Relaxed structures: HfVBr6

In HfVBr6, every Hf atom was replaced by Ti or Zr. Each began in the structure of HfVBr6, and the atoms and the lattice relaxed within its symmetry.

HfVBr6 (P-31m), spin-polarized, relaxed in rVV10 (our DFT code):
{"group": "P-31m", "cell": {"a": 6.576, "c": 6.35}, "sites": [["Br", "6k", 0, 0.3209, 0.7476], ["Hf", "1a", 0, 0, 0], ["V", "1b", 0, 0, 0.5]]}

HfVBr6 (P-31m), spin-polarized, relaxed in optPBE-vdW (VASP):
{"group": "P-31m", "cell": {"a": 6.733, "c": 6.365}, "sites": [["Br", "6k", 0, 0.3121, 0.2511], ["Hf", "1a", 0, 0, 0], ["V", "1b", 0, 0, 0.5]]}

HfVBr6 (P-31m), spin-polarized, relaxed in HSE06+D3(BJ) (our DFT code):
{"group": "P-31m", "cell": {"a": 6.499, "c": 6.315}, "sites": [["Br", "6k", 0, 0.319, 0.2497], ["Hf", "1a", 0, 0, 0], ["V", "1b", 0, 0, 0.5]]}

TiVBr6 (P-31m), spin-polarized, relaxed in rVV10 (our DFT code):
{"group": "P-31m", "cell": {"a": 6.484, "c": 6.19}, "sites": [["Br", "6k", 0, 0.3169, 0.2467], ["Ti", "1a", 0, 0, 0], ["V", "1b", 0, 0, 0.5]]}

TiVBr6 (P-31m), spin-polarized, relaxed in optPBE-vdW (VASP):
{"group": "P-31m", "cell": {"a": 6.643, "c": 6.209}, "sites": [["Br", "6k", 0, 0.3083, 0.2464], ["Ti", "1a", 0, 0, 0], ["V", "1b", 0, 0, 0.5]]}

TiVBr6 (P-31m), spin-polarized, relaxed in HSE06+D3(BJ) (our DFT code):
{"group": "P-31m", "cell": {"a": 6.412, "c": 6.067}, "sites": [["Br", "6k", 0, 0.3157, 0.2423], ["Ti", "1a", 0, 0, 0], ["V", "1b", 0, 0, 0.5]]}

ZrVBr6 (P-31m), spin-polarized, relaxed in rVV10 (our DFT code):
{"group": "P-31m", "cell": {"a": 6.58, "c": 6.363}, "sites": [["Br", "6k", 0, 0.3219, 0.2555], ["V", "1b", 0, 0, 0.5], ["Zr", "1a", 0, 0, 0]]}

ZrVBr6 (P-31m), spin-polarized, relaxed in optPBE-vdW (VASP):
{"group": "P-31m", "cell": {"a": 6.741, "c": 6.38}, "sites": [["Br", "6k", 0, 0.3132, 0.7454], ["V", "1b", 0, 0, 0.5], ["Zr", "1a", 0, 0, 0]]}

ZrVBr6 (P-31m), spin-polarized, relaxed in HSE06+D3(BJ) (our DFT code):
{"group": "P-31m", "cell": {"a": 6.496, "c": 6.307}, "sites": [["Br", "6k", 0, 0.3203, 0.252], ["V", "1b", 0, 0, 0.5], ["Zr", "1a", 0, 0, 0]]}

TiVBr6 (P-31m), held on the lattice of HfVBr6, spin-polarized, relaxed in r2SCAN+D3(BJ) (our DFT code):
{"group": "P-31m", "cell": {"a": 6.627, "c": 6.338}, "sites": [["Br", "6k", 0, 0.304, 0.2426], ["Ti", "1a", 0, 0, 0], ["V", "1b", 0, 0, 0.5]]}

TiVBr6 (P-31m), held on the lattice of HfVBr6, spin-polarized, relaxed in rVV10 (our DFT code):
{"group": "P-31m", "cell": {"a": 6.576, "c": 6.35}, "sites": [["Br", "6k", 0, 0.3105, 0.2459], ["Ti", "1a", 0, 0, 0], ["V", "1b", 0, 0, 0.5]]}

TiVBr6 (P-31m), held on the lattice of HfVBr6, spin-polarized, relaxed in optPBE-vdW (VASP):
{"group": "P-31m", "cell": {"a": 6.733, "c": 6.364}, "sites": [["Br", "6k", 0, 0.3022, 0.2456], ["Ti", "1a", 0, 0, 0], ["V", "1b", 0, 0, 0.5]]}

TiVBr6 (P-31m), held on the lattice of HfVBr6, spin-polarized, relaxed in HSE06+D3(BJ) (our DFT code):
{"group": "P-31m", "cell": {"a": 6.499, "c": 6.315}, "sites": [["Br", "6k", 0, 0.3086, 0.2391], ["Ti", "1a", 0, 0, 0], ["V", "1b", 0, 0, 0.5]]}
